Relaxed point defects in Cd19Se4Te15 (P3)

Each is one defect in a periodic cell, named by the atoms that it adds and removes. Nearby atoms may have rearranged, and its site needn't be the most stable one. Unless it was free, the lattice is the bulk crystal's, which may come from another functional.

One interstitial Cu atom (Cd38CuSe8Te30), relaxed in r2SCAN+rVV10 with the lattice free:
77
Lattice="0 0 -11.1642 -8.2115 -14.2228 0 0 28.4456 -11.1642" pbc="T T T"
Te -1.853 20.834 -19.592
Te -6.949 9.923 -19.547
Te -5.117 17.463 -19.547
Cd -7.498 7.294 -18.608
Cd -2.566 18.302 -18.608
Cd -5.086 14.977 -18.305
Cd -0.906 25.362 -18.305
Te -1.328 13.837 -15.864
Te -6.245 2.946 -15.795
Te -7.638 7.338 -15.795
Te -4.429 10.605 -15.787
Se -5.793 14.912 -15.794
Te -2.534 18.158 -15.795
Se -0.609 26.006 -15.794
Cd -6.986 0.378 -14.924
Cd -3.602 3.525 -14.902
Cd -5.044 7.981 -14.924
Cd -1.817 11.233 -14.899
Cd -6.357 12.45 -14.851
Cd -3.354 15.579 -14.902
Cd -4.387 20.084 -14.924
Cd -1.25 23.56 -14.902
Cd -8.21 4.74 -14.82
Te -5.659 -3.986 -12.078
Te -6.939 0.374 -12.101
Te -3.798 3.669 -12.102
Se -8.21 4.74 -12.15
Te -0.618 6.894 -12.078
Te -5.064 8.023 -12.101
Te -1.928 11.311 -12.078
Te -3.132 15.677 -12.102
Te -4.414 20.045 -12.101
Te -1.276 23.319 -12.102
Te -2.369 -0.724 -12.032
Te -6.398 12.53 -12.032
Cu -8.21 14.222 -11.811
Cd -4.353 1.068 -11.234
Cd -5.818 5.452 -11.249
Cd -6.958 9.916 -11.234
Cd -0.577 16.536 -11.249
Cd -5.107 17.459 -11.234
Cd -1.81 20.677 -11.249
Cd -6.306 -6.542 -11.135
Cd -3.112 -3.255 -11.081
Cd -7.603 -2.193 -11.135
Cd -1.259 4.323 -11.081
Cd -2.509 8.732 -11.135
Cd -3.835 13.152 -11.081
Se -3.194 -3.283 -8.382
Te -4.351 1.056 -8.383
Se -1.243 4.408 -8.382
Te -5.661 5.411 -8.428
Se -3.769 13.095 -8.382
Te -0.691 16.42 -8.428
Te -6.35 -6.578 -8.323
Te -7.55 -2.213 -8.323
Te -2.518 8.788 -8.323
Cd -3.787 -5.758 -7.524
Cd -3.089 6.159 -7.524
Cd -1.33 13.819 -7.524
Cd -7.05 -9.158 -7.416
Cd -4.965 -1.53 -7.416
Cd -6.354 2.847 -7.444
Cd -4.402 10.684 -7.416
Cd -8.21 -4.742 -7.258
Cd -2.213 2.326 -7.141
Te -3.772 -5.769 -4.7
Te -3.106 6.151 -4.7
Te -6.968 -9.141 -4.622
Se -8.21 -4.742 -4.596
Te -5.021 -1.467 -4.622
Se -1.804 1.747 -4.63
Cd -7.602 -11.733 -3.687
Cd -5.783 -4.043 -3.735
Cd -2.459 -0.72 -3.687
Cd -0.606 7.03 -3.735
Te -7.65 -11.809 -0.868
